Relaxed structures from a DFT study of the bcc W(001) / 14.9 O atoms per nm² / bcc W(001) junction

They can include metastable forms and reference structures, such as a clean host or a free molecule. Learned potentials proposed many of the starting structures, and made any amorphous part.

The stack (O9W84), relaxed in r2SCAN under constraints:
93
Lattice="7.0861 0 0 2.8344 8.5033 0 0 0 36" pbc="T T F"
W 4.96 0.709 6.5
W 0.709 2.126 6.5
W 3.543 3.543 6.5
W 6.377 4.96 6.5
W 2.126 6.377 6.5
W 4.96 7.795 6.5
W 0 0 8.084
W 2.834 1.417 8.084
W 5.669 2.834 8.084
W 1.417 4.252 8.084
W 4.252 5.669 8.084
W 7.086 7.086 8.084
W 4.96 0.709 9.669
W 0.709 2.126 9.669
W 3.543 3.543 9.669
W 6.377 4.96 9.669
W 2.126 6.377 9.669
W 4.96 7.795 9.669
W 0.002 0.001 11.243
W 2.836 1.417 11.244
W 5.67 2.835 11.245
W 1.418 4.253 11.247
W 4.251 5.668 11.247
W 7.086 7.085 11.246
W 4.965 0.709 12.816
W 0.715 2.127 12.824
W 3.544 3.541 12.819
W 6.373 4.96 12.826
W 9.208 6.38 12.817
W 4.96 7.792 12.817
W 0.013 0.007 14.378
W 2.835 1.395 14.39
W 5.672 2.839 14.378
W 1.419 4.253 14.391
W 4.245 5.671 14.395
W 7.073 7.082 14.383
W 4.958 0.676 15.979
W 0.764 2.118 16.036
W 3.525 3.522 15.97
W 6.37 4.964 16.032
W 9.183 6.379 15.98
W 4.961 7.802 16.043
O 6.56 1.312 17.362
O 4.267 1.935 17.384
O 2.135 2.861 17.403
O 6.979 3.547 17.409
O 4.729 4.296 17.398
O 8.029 5.567 17.416
O 5.776 6.459 17.404
O 3.482 7.03 17.387
O 8.291 7.828 17.384
W 2.816 1.361 18.745
W 5.63 2.766 18.756
W 8.478 4.195 18.816
W 4.225 5.65 18.817
W 7.089 7.066 18.803
W 2.843 8.453 18.755
W 4.938 0.658 20.396
W 7.769 2.061 20.397
W 3.518 3.491 20.398
W 6.35 4.907 20.421
W 2.115 6.323 20.413
W 4.95 7.763 20.396
W 2.814 1.365 21.97
W 5.646 2.78 21.961
W 8.48 4.194 21.975
W 4.23 5.62 21.973
W 7.065 7.035 21.974
W 9.9 8.451 21.965
W 4.939 0.656 23.541
W 7.773 2.072 23.542
W 3.521 3.49 23.542
W 6.354 4.907 23.545
W 9.189 6.324 23.545
W 4.939 7.743 23.544
W 2.812 1.365 25.12
W 5.647 2.782 25.12
W 8.481 4.199 25.12
W 4.23 5.616 25.12
W 7.064 7.034 25.12
W 9.899 8.451 25.12
W 4.938 0.656 26.704
W 7.773 2.073 26.704
W 3.521 3.49 26.704
W 6.355 4.908 26.704
W 9.19 6.325 26.704
W 4.938 7.742 26.704
W 2.812 1.365 28.289
W 5.647 2.782 28.289
W 8.481 4.199 28.289
W 4.23 5.616 28.289
W 7.064 7.034 28.289
W 9.899 8.451 28.289

The stack (O9W86), relaxed in r2SCAN under constraints:
95
Lattice="7.0861 0 0 2.8344 8.5033 0 0 0 36" pbc="T T F"
W 4.96 0.709 6.5
W 0.709 2.126 6.5
W 3.543 3.543 6.5
W 6.377 4.96 6.5
W 2.126 6.377 6.5
W 4.96 7.795 6.5
W 0 0 8.084
W 2.834 1.417 8.084
W 5.669 2.834 8.084
W 1.417 4.252 8.084
W 4.252 5.669 8.084
W 7.086 7.086 8.084
W 4.96 0.709 9.669
W 0.709 2.126 9.669
W 3.543 3.543 9.669
W 6.377 4.96 9.669
W 2.126 6.377 9.669
W 4.96 7.795 9.669
W 2.838 1.413 11.235
W 8.504 4.257 11.247
W 5.67 2.836 11.256
W 4.253 5.671 11.258
W 7.086 7.083 11.26
W 2.832 8.495 11.255
W 4.965 0.703 12.819
W 7.792 2.123 12.798
W 3.549 3.555 12.807
W 6.371 4.96 12.824
W 4.95 7.785 12.816
W 2.13 6.383 12.859
W 2.838 1.426 14.304
W 1.421 4.248 14.355
W 0.013 0.013 14.493
W 5.673 2.83 14.483
W 4.226 5.675 14.523
W 7.088 7.08 14.456
W 4.949 7.866 15.921
W 4.964 0.644 15.981
W 0.752 2.191 15.951
W 3.549 3.506 15.96
W 6.398 4.965 15.968
W 9.187 6.312 16.228
O 3.047 1.341 16.393
O 8.287 4.4 16.492
O 5.212 0.844 17.896
O 0.625 1.853 17.896
O 3.766 3.702 17.896
O 6.097 5.098 17.896
W 4.132 5.744 17.897
O 4.85 7.75 17.896
W 9.817 8.35 17.896
O 8.285 4.4 19.301
O 3.047 1.343 19.4
W 9.187 6.311 19.564
W 4.963 0.644 19.811
W 0.752 2.19 19.841
W 3.55 3.506 19.832
W 6.396 4.965 19.824
W 4.949 7.866 19.872
W 0.013 0.013 21.299
W 5.672 2.83 21.31
W 4.226 5.675 21.27
W 7.087 7.079 21.337
W 1.421 4.248 21.437
W 2.837 1.426 21.489
W 2.13 6.383 22.934
W 4.964 0.702 22.973
W 7.792 2.122 22.994
W 3.549 3.555 22.986
W 6.371 4.959 22.968
W 4.949 7.784 22.977
W 5.67 2.835 24.538
W 8.503 4.256 24.546
W 4.253 5.67 24.535
W 7.086 7.082 24.534
W 2.831 8.493 24.538
W 2.837 1.412 24.558
W 4.96 0.707 26.125
W 0.708 2.124 26.125
W 3.543 3.541 26.125
W 6.377 4.959 26.125
W 2.125 6.376 26.125
W 4.96 7.793 26.125
W 2.834 1.416 27.709
W 5.668 2.833 27.709
W 1.417 4.25 27.709
W 4.251 5.667 27.709
W 7.086 7.084 27.709
W 2.834 8.502 27.709
W 4.96 0.707 29.294
W 0.708 2.124 29.294
W 3.543 3.541 29.294
W 6.377 4.959 29.294
W 2.125 6.376 29.294
W 4.96 7.793 29.294

The stack (O9W83), relaxed in r2SCAN under constraints:
92
Lattice="7.0861 0 0 2.8344 8.5033 0 0 0 36" pbc="T T F"
W 4.96 0.709 6.5
W 0.709 2.126 6.5
W 3.543 3.543 6.5
W 6.377 4.96 6.5
W 2.126 6.377 6.5
W 4.96 7.795 6.5
W 0 0 8.084
W 2.834 1.417 8.084
W 5.669 2.834 8.084
W 1.417 4.252 8.084
W 4.252 5.669 8.084
W 7.086 7.086 8.084
W 4.96 0.709 9.669
W 0.709 2.126 9.669
W 3.543 3.543 9.669
W 6.377 4.96 9.669
W 2.126 6.377 9.669
W 4.96 7.795 9.669
W 7.084 0 11.246
W 2.83 1.417 11.228
W 5.672 2.837 11.235
W 8.502 4.259 11.256
W 4.255 5.672 11.257
W 7.085 7.085 11.253
W 4.951 0.706 12.804
W 7.785 2.136 12.805
W 3.555 3.522 12.799
W 6.386 4.958 12.832
W 2.136 6.377 12.825
W 4.963 7.789 12.829
W 7.072 0.021 14.374
W 2.838 1.429 14.354
W 5.654 2.853 14.378
W 1.487 4.253 14.421
W 7.073 7.084 14.408
W 4.256 5.629 14.463
O 2.889 4.829 15.823
W 7.749 2.114 15.907
W 4.916 0.763 15.96
W 6.436 4.929 15.979
W 4.956 7.823 15.981
W 9.199 6.609 16.068
O 1.385 0.959 17.392
O 7.298 3.349 17.411
O 8.686 8.058 17.44
O 6.311 8.269 17.418
O 4.398 2.038 17.46
O 5.145 4.56 17.485
O 7.839 5.715 17.478
O 3.768 6.954 17.455
W 2.947 1.413 18.813
W 5.704 2.841 18.798
W 0.135 0.071 18.878
W 8.426 4.303 18.917
W 4.472 5.671 18.912
W 7.221 7.178 18.876
W 0.808 2.162 20.448
W 3.614 3.597 20.417
W 5.09 0.756 20.463
W 6.515 5.007 20.496
W 2.263 6.42 20.481
W 5.096 7.837 20.478
W 0.123 0.047 22.037
W 2.949 1.461 22.021
W 5.777 2.877 22.03
W 1.541 4.289 22.047
W 4.365 5.711 22.05
W 7.217 7.135 22.046
W 5.079 0.755 23.61
W 0.826 2.17 23.605
W 3.659 3.585 23.601
W 6.498 5.003 23.612
W 2.25 6.423 23.615
W 5.082 7.844 23.611
W 0.119 0.044 25.186
W 2.954 1.461 25.186
W 5.788 2.879 25.186
W 1.537 4.296 25.186
W 4.371 5.713 25.186
W 7.205 7.13 25.186
W 5.08 0.753 26.771
W 0.828 2.17 26.771
W 3.662 3.587 26.771
W 6.497 5.004 26.771
W 2.245 6.422 26.771
W 5.08 7.839 26.771
W 0.119 0.044 28.355
W 2.954 1.461 28.355
W 5.788 2.879 28.355
W 1.537 4.296 28.355
W 4.371 5.713 28.355
W 7.205 7.13 28.355

One of the parted halves (O4W42), relaxed in r2SCAN with the first 18 atoms held:
46
Lattice="7.0861 0 0 2.8344 8.5033 0 0 0 36" pbc="T T F"
W 4.96 0.709 6.5
W 0.709 2.126 6.5
W 3.543 3.543 6.5
W 6.377 4.96 6.5
W 2.126 6.377 6.5
W 4.96 7.795 6.5
W 0 0 8.084
W 2.834 1.417 8.084
W 5.669 2.834 8.084
W 1.417 4.252 8.084
W 4.252 5.669 8.084
W 7.086 7.086 8.084
W 4.96 0.709 9.669
W 0.709 2.126 9.669
W 3.543 3.543 9.669
W 6.377 4.96 9.669
W 2.126 6.377 9.669
W 4.96 7.795 9.669
W 2.834 1.417 11.244
W 5.669 2.844 11.243
W 1.421 4.26 11.246
W 7.083 7.078 11.246
W 2.835 8.494 11.243
W 4.252 5.669 11.256
W 4.951 0.698 12.8
W 0.718 2.136 12.8
W 3.567 3.572 12.806
W 6.377 4.971 12.837
W 2.126 6.366 12.837
W 4.936 7.766 12.806
W 7.083 0.009 14.377
W 2.835 1.418 14.36
W 5.671 2.825 14.376
W 1.443 4.232 14.389
W 7.061 7.106 14.388
W 4.252 5.669 14.501
W 3.622 3.355 15.93
W 4.884 7.985 15.93
W 4.947 0.763 16.041
W 0.719 2.072 16.039
W 6.628 4.756 16.002
W 8.96 6.583 16.002
O 1.425 0.689 17.242
O 4.244 2.147 17.243
O 7.076 3.499 17.28
O 8.509 7.837 17.281

One of the parted halves (O5W42), relaxed in r2SCAN with the first 18 atoms held:
47
Lattice="7.0861 0 0 2.8344 8.5033 0 0 0 36" pbc="T T F"
W 0 0 25.146
W 2.835 1.417 25.146
W 5.669 2.834 25.146
W 1.418 4.252 25.146
W 4.252 5.669 25.146
W 7.086 7.086 25.146
W 4.961 0.709 26.731
W 0.709 2.126 26.731
W 3.543 3.543 26.731
W 6.378 4.96 26.731
W 2.126 6.377 26.731
W 4.961 7.795 26.731
W 0 0 28.315
W 2.835 1.417 28.315
W 5.669 2.834 28.315
W 1.418 4.252 28.315
W 4.252 5.669 28.315
W 7.086 7.086 28.315
O 1.539 0.842 17.47
O 5.553 6.237 17.471
O 4.344 2.141 17.555
O 2.742 4.941 17.556
W 0.351 0.241 18.726
W 6.738 6.844 18.726
W 2.94 1.55 18.763
W 4.149 5.524 18.759
O 8.505 7.795 18.834
W 5.523 2.843 18.877
W 1.553 4.254 18.882
W 4.955 0.694 20.413
W 7.774 2.135 20.419
W 3.542 3.542 20.443
W 6.398 4.953 20.424
W 2.131 6.392 20.413
W 4.96 7.795 20.388
W 7.087 0.014 21.994
W 2.839 1.41 21.986
W 5.669 2.816 22.021
W 8.503 4.27 22.022
W 4.247 5.676 21.986
W 7.086 7.073 21.995
W 4.965 0.703 23.563
W 7.792 2.126 23.575
W 3.543 3.543 23.57
W 6.381 4.961 23.576
W 9.208 6.383 23.563
W 4.961 7.795 23.558

One of the parted halves (O5W42), relaxed in r2SCAN with the first 18 atoms held:
47
Lattice="7.0861 0 0 2.8344 8.5033 0 0 0 36" pbc="T T F"
W 4.96 0.709 6.5
W 0.709 2.126 6.5
W 3.543 3.543 6.5
W 6.377 4.96 6.5
W 2.126 6.377 6.5
W 4.96 7.795 6.5
W 0 0 8.084
W 2.834 1.417 8.084
W 5.669 2.834 8.084
W 1.417 4.252 8.084
W 4.252 5.669 8.084
W 7.086 7.086 8.084
W 4.96 0.709 9.669
W 0.709 2.126 9.669
W 3.543 3.543 9.669
W 6.377 4.96 9.669
W 2.126 6.377 9.669
W 4.96 7.795 9.669
W 0.004 0.006 11.248
W 5.663 2.828 11.246
W 1.417 4.243 11.245
W 4.25 5.667 11.24
W 7.086 7.089 11.245
W 2.832 1.415 11.253
W 4.962 0.713 12.824
W 7.79 2.127 12.834
W 3.524 3.519 12.804
W 6.364 4.943 12.804
W 2.138 6.393 12.797
W 4.984 7.814 12.815
W 5.647 2.814 14.407
W 8.494 4.259 14.382
W 4.249 5.682 14.364
W 7.101 7.073 14.385
W 2.85 8.49 14.372
W 2.843 1.442 14.477
W 3.479 3.767 15.945
W 5.052 0.492 15.965
O 1.377 0.692 15.955
W 6.332 4.938 15.991
W 2.149 6.368 16.028
W 7.584 2.455 16.079
W 5.168 7.47 16.066
O 2.854 4.964 17.245
O 8.628 7.835 17.241
O 5.726 6.284 17.342
O 7.036 3.646 17.356

One of the parted halves (O4W42), relaxed in r2SCAN with the first 18 atoms held:
46
Lattice="7.0861 0 0 2.8344 8.5033 0 0 0 36" pbc="T T F"
W 0 0 25.146
W 2.835 1.417 25.146
W 5.669 2.834 25.146
W 1.418 4.252 25.146
W 4.252 5.669 25.146
W 7.086 7.086 25.146
W 4.961 0.709 26.731
W 0.709 2.126 26.731
W 3.543 3.543 26.731
W 6.378 4.96 26.731
W 2.126 6.377 26.731
W 4.961 7.795 26.731
W 0 0 28.315
W 2.835 1.417 28.315
W 5.669 2.834 28.315
W 1.418 4.252 28.315
W 4.252 5.669 28.315
W 7.086 7.086 28.315
O 4.968 4.297 17.533
O 6.371 8.46 17.533
O 7.804 5.648 17.573
O 3.534 7.108 17.573
W 3.088 1.21 18.812
W 5.417 3.042 18.812
W 4.241 5.728 18.773
W 7.097 7.026 18.774
W 8.428 4.437 18.887
W 2.911 8.318 18.886
W 0.709 2.126 20.314
W 4.987 0.689 20.427
W 3.517 3.563 20.427
W 6.376 4.969 20.439
W 4.963 7.786 20.439
W 2.126 6.378 20.454
W 0.025 0.029 22.009
W 2.835 1.429 21.978
W 5.669 2.823 21.979
W 8.48 4.223 22.009
W 4.243 5.659 22.015
W 7.096 7.097 22.015
W 4.964 0.716 23.569
W 0.709 2.126 23.559
W 3.54 3.535 23.569
W 6.378 4.951 23.572
W 2.126 6.378 23.571
W 4.961 7.804 23.572

One of the parted halves (O6W42), relaxed in r2SCAN with the first 18 atoms held:
48
Lattice="7.0861 0 0 2.8344 8.5033 0 0 0 36" pbc="T T F"
W 4.96 0.709 6.5
W 0.709 2.126 6.5
W 3.543 3.543 6.5
W 6.377 4.96 6.5
W 2.126 6.377 6.5
W 4.96 7.795 6.5
W 0 0 8.084
W 2.834 1.417 8.084
W 5.669 2.834 8.084
W 1.417 4.252 8.084
W 4.252 5.669 8.084
W 7.086 7.086 8.084
W 4.96 0.709 9.669
W 0.709 2.126 9.669
W 3.543 3.543 9.669
W 6.377 4.96 9.669
W 2.126 6.377 9.669
W 4.96 7.795 9.669
W 2.835 1.417 11.236
W 5.673 2.839 11.249
W 1.428 4.257 11.245
W 4.252 5.669 11.239
W 7.076 7.081 11.245
W 9.917 8.499 11.249
W 4.944 0.685 12.803
W 0.726 2.15 12.803
W 3.567 3.556 12.807
W 6.391 4.951 12.831
W 9.199 6.387 12.831
W 4.937 7.782 12.807
W 7.068 0.015 14.404
W 2.835 1.417 14.364
W 5.687 2.82 14.404
W 1.446 4.264 14.397
W 4.252 5.669 14.356
W 7.058 7.073 14.396
W 4.891 0.684 15.979
W 0.778 2.151 15.979
O 2.94 5.017 15.983
O 5.564 6.321 15.983
W 3.736 3.212 16.065
W 6.537 4.607 16.084
W 9.053 6.731 16.084
W 4.768 8.126 16.065
O 1.408 0.832 17.338
O 4.261 2.002 17.338
O 7.257 3.504 17.35
O 8.333 7.833 17.35

One of the parted halves (O3W42), relaxed in r2SCAN with the first 18 atoms held:
45
Lattice="7.0861 0 0 2.8344 8.5033 0 0 0 36" pbc="T T F"
W 0 0 25.146
W 2.835 1.417 25.146
W 5.669 2.834 25.146
W 1.418 4.252 25.146
W 4.252 5.669 25.146
W 7.086 7.086 25.146
W 4.961 0.709 26.731
W 0.709 2.126 26.731
W 3.543 3.543 26.731
W 6.378 4.96 26.731
W 2.126 6.377 26.731
W 4.961 7.795 26.731
W 0 0 28.315
W 2.835 1.417 28.315
W 5.669 2.834 28.315
W 1.418 4.252 28.315
W 4.252 5.669 28.315
W 7.086 7.086 28.315
O 2.757 4.933 17.532
O 5.541 6.372 17.476
O 4.347 2.141 17.572
W 4.1 5.643 18.725
W 3.156 1.375 18.812
W 6.683 7.042 18.763
W 5.649 2.812 18.914
W 1.512 4.371 18.875
W 2.869 8.492 19.033
W 0.743 2.118 20.328
W 5.003 0.69 20.43
W 3.545 3.541 20.423
W 6.363 4.957 20.382
W 9.175 6.407 20.4
W 4.923 7.808 20.433
W 2.836 1.415 21.991
W 5.691 2.831 22.006
W 8.494 4.25 21.985
W 4.244 5.67 21.986
W 7.07 7.077 21.992
W 0.005 0.011 22.056
W 4.961 0.708 23.565
W 0.711 2.13 23.557
W 3.541 3.542 23.562
W 6.377 4.957 23.566
W 9.202 6.376 23.562
W 4.954 7.795 23.571

One of the parted halves (O4W42), relaxed in r2SCAN with the first 18 atoms held:
46
Lattice="7.0861 0 0 2.8344 8.5033 0 0 0 36" pbc="T T F"
W 4.96 0.709 6.5
W 0.709 2.126 6.5
W 3.543 3.543 6.5
W 6.377 4.96 6.5
W 2.126 6.377 6.5
W 4.96 7.795 6.5
W 0 0 8.084
W 2.834 1.417 8.084
W 5.669 2.834 8.084
W 1.417 4.252 8.084
W 4.252 5.669 8.084
W 7.086 7.086 8.084
W 4.96 0.709 9.669
W 0.709 2.126 9.669
W 3.543 3.543 9.669
W 6.377 4.96 9.669
W 2.126 6.377 9.669
W 4.96 7.795 9.669
W 2.831 1.409 11.246
W 5.669 2.825 11.243
W 1.417 4.251 11.244
W 4.252 5.678 11.243
W 7.089 7.094 11.246
W 0 0 11.256
W 4.96 0.697 12.837
W 7.771 2.097 12.806
W 3.533 3.532 12.801
W 6.387 4.971 12.801
W 2.15 6.406 12.806
W 4.96 7.806 12.837
W 2.809 1.436 14.389
W 5.667 2.844 14.377
W 1.417 4.251 14.361
W 4.254 5.659 14.377
W 7.112 7.066 14.389
W 0 0 14.501
W 7.72 2.311 15.929
W 2.201 6.191 15.929
W 4.708 0.916 16.004
W 3.531 3.602 16.042
W 6.389 4.9 16.042
W 5.213 7.587 16.004
O 7.097 3.521 17.242
O 2.824 4.981 17.242
O 4.258 2.171 17.283
O 5.663 6.334 17.283

One of the parted halves (O5W42), relaxed in r2SCAN with the first 18 atoms held:
47
Lattice="7.0861 0 0 2.8344 8.5033 0 0 0 36" pbc="T T F"
W 0 0 25.146
W 2.835 1.417 25.146
W 5.669 2.834 25.146
W 1.418 4.252 25.146
W 4.252 5.669 25.146
W 7.086 7.086 25.146
W 4.961 0.709 26.731
W 0.709 2.126 26.731
W 3.543 3.543 26.731
W 6.378 4.96 26.731
W 2.126 6.377 26.731
W 4.961 7.795 26.731
W 0 0 28.315
W 2.835 1.417 28.315
W 5.669 2.834 28.315
W 1.418 4.252 28.315
W 4.252 5.669 28.315
W 7.086 7.086 28.315
O 6.971 3.404 17.471
O 5.788 6.512 17.47
O 4.161 2.108 17.555
O 8.594 7.81 17.555
W 8.156 4.009 18.726
W 4.601 5.91 18.725
W 5.567 2.692 18.76
O 2.836 4.961 18.833
W 7.19 7.223 18.762
W 6.942 0.006 18.878
W 2.974 1.416 18.88
W 4.96 0.708 20.443
W 0.73 2.118 20.423
W 3.549 3.557 20.413
W 6.378 4.96 20.387
W 2.121 6.363 20.413
W 4.939 7.803 20.42
W 2.834 1.436 22.022
W 5.665 2.841 21.986
W 1.417 4.238 21.994
W 4.253 5.682 21.994
W 7.091 7.079 21.985
W 2.835 8.485 22.021
W 4.96 0.709 23.57
W 0.712 2.126 23.576
W 3.539 3.549 23.563
W 6.378 4.96 23.558
W 2.13 6.372 23.563
W 4.958 7.795 23.575

One of the parted halves (O5W42), relaxed in r2SCAN with the first 18 atoms held:
47
Lattice="7.0861 0 0 2.8344 8.5033 0 0 0 36" pbc="T T F"
W 4.96 0.709 6.5
W 0.709 2.126 6.5
W 3.543 3.543 6.5
W 6.377 4.96 6.5
W 2.126 6.377 6.5
W 4.96 7.795 6.5
W 0 0 8.084
W 2.834 1.417 8.084
W 5.669 2.834 8.084
W 1.417 4.252 8.084
W 4.252 5.669 8.084
W 7.086 7.086 8.084
W 4.96 0.709 9.669
W 0.709 2.126 9.669
W 3.543 3.543 9.669
W 6.377 4.96 9.669
W 2.126 6.377 9.669
W 4.96 7.795 9.669
W 7.084 0 11.238
W 4.252 5.667 11.249
W 7.089 7.084 11.238
W 2.828 1.421 11.254
W 5.666 2.833 11.255
W 1.42 4.247 11.26
W 4.937 0.702 12.826
W 7.797 2.136 12.811
W 3.529 3.546 12.822
W 6.396 4.956 12.801
W 9.204 6.358 12.805
W 4.97 7.813 12.813
W 0.003 0.008 14.351
W 2.829 1.418 14.42
W 5.658 2.828 14.39
W 4.262 5.652 14.37
W 7.084 7.08 14.396
W 8.501 4.261 14.493
W 6.395 5.045 15.897
O 2.117 2.78 15.977
W 2.295 6.558 15.972
W 4.968 7.769 16.018
W 4.784 0.52 16.095
W 7.398 1.917 16.084
W 3.889 3.709 16.067
O 6.247 1.31 17.342
O 5.129 4.373 17.274
O 3.52 7.076 17.256
O 6.277 8.496 17.304

One of the parted halves (O4W42), relaxed in r2SCAN with the first 18 atoms held:
46
Lattice="7.0861 0 0 2.8344 8.5033 0 0 0 36" pbc="T T F"
W 0 0 25.146
W 2.835 1.417 25.146
W 5.669 2.834 25.146
W 1.418 4.252 25.146
W 4.252 5.669 25.146
W 7.086 7.086 25.146
W 4.961 0.709 26.731
W 0.709 2.126 26.731
W 3.543 3.543 26.731
W 6.378 4.96 26.731
W 2.126 6.377 26.731
W 4.961 7.795 26.731
W 0 0 28.315
W 2.835 1.417 28.315
W 5.669 2.834 28.315
W 1.418 4.252 28.315
W 4.252 5.669 28.315
W 7.086 7.086 28.315
O 6.368 1.429 17.535
O 4.971 4.24 17.535
O 7.785 5.68 17.535
O 6.387 8.491 17.535
W 7.061 0.297 18.84
W 2.861 1.121 18.84
W 5.669 2.835 18.782
W 8.478 4.548 18.84
W 4.279 5.373 18.84
W 7.086 7.086 18.782
W 4.961 0.709 20.428
W 7.805 2.168 20.413
W 3.534 3.502 20.413
W 6.378 4.96 20.428
W 9.223 6.419 20.412
W 4.951 7.754 20.413
W 0.011 0.016 22.006
W 2.824 1.402 22.006
W 5.669 2.835 21.995
W 1.429 4.268 22.006
W 4.241 5.653 22.006
W 7.087 7.086 21.995
W 4.961 0.709 23.565
W 0.714 2.127 23.571
W 3.539 3.542 23.571
W 6.378 4.96 23.565
W 2.131 6.379 23.571
W 4.956 7.794 23.571

One of the parted halves (O3W42), relaxed in r2SCAN with the first 18 atoms held:
45
Lattice="7.0861 0 0 2.8344 8.5033 0 0 0 36" pbc="T T F"
W 4.96 0.709 6.5
W 0.709 2.126 6.5
W 3.543 3.543 6.5
W 6.377 4.96 6.5
W 2.126 6.377 6.5
W 4.96 7.795 6.5
W 0 0 8.084
W 2.834 1.417 8.084
W 5.669 2.834 8.084
W 1.417 4.252 8.084
W 4.252 5.669 8.084
W 7.086 7.086 8.084
W 4.96 0.709 9.669
W 0.709 2.126 9.669
W 3.543 3.543 9.669
W 6.377 4.96 9.669
W 2.126 6.377 9.669
W 4.96 7.795 9.669
W 1.417 4.249 11.244
W 7.089 7.093 11.246
W 7.079 0 11.255
W 2.834 1.418 11.255
W 5.673 2.836 11.252
W 4.25 5.672 11.25
W 4.968 0.726 12.832
W 7.781 2.105 12.778
W 3.545 3.535 12.825
W 6.387 4.971 12.804
W 2.127 6.372 12.82
W 4.953 7.803 12.813
W 2.815 1.425 14.418
W 5.691 2.871 14.432
W 1.405 4.214 14.391
W 4.261 5.667 14.387
W 7.094 7.118 14.379
W 2.828 8.469 14.478
W 7.758 2.021 15.789
W 5.051 7.729 15.923
W 4.854 0.993 16.017
W 3.53 3.556 16.037
W 6.408 5.236 15.964
W 2.121 6.066 15.99
O 4.238 2.163 17.318
O 2.852 4.949 17.297
O 5.684 6.446 17.25

One of the parted halves (O6W42), relaxed in r2SCAN with the first 18 atoms held:
48
Lattice="7.0861 0 0 2.8344 8.5033 0 0 0 36" pbc="T T F"
W 0 0 25.146
W 2.835 1.417 25.146
W 5.669 2.834 25.146
W 1.418 4.252 25.146
W 4.252 5.669 25.146
W 7.086 7.086 25.146
W 4.961 0.709 26.731
W 0.709 2.126 26.731
W 3.543 3.543 26.731
W 6.378 4.96 26.731
W 2.126 6.377 26.731
W 4.961 7.795 26.731
W 0 0 28.315
W 2.835 1.417 28.315
W 5.669 2.834 28.315
W 1.418 4.252 28.315
W 4.252 5.669 28.315
W 7.086 7.086 28.315
O 4.154 2.116 17.526
O 6.95 3.448 17.504
O 5.806 6.472 17.504
O 8.602 7.806 17.526
O 1.418 0.709 17.554
W 5.452 2.671 18.715
W 8.112 4.066 18.745
W 4.644 5.854 18.745
W 7.304 7.249 18.715
W 0.065 0.097 18.78
W 2.769 1.321 18.78
O 2.835 4.96 18.856
W 4.961 0.709 20.43
W 0.718 2.133 20.445
W 3.536 3.554 20.401
W 6.378 4.96 20.437
W 2.133 6.366 20.401
W 4.952 7.788 20.445
W 2.837 1.434 22.002
W 5.648 2.84 21.994
W 1.422 4.253 22.007
W 4.248 5.668 22.007
W 7.108 7.08 21.994
W 2.833 8.486 22.002
W 4.961 0.709 23.579
W 0.709 2.127 23.575
W 3.54 3.546 23.563
W 6.378 4.96 23.567
W 2.13 6.375 23.563
W 4.961 7.794 23.575
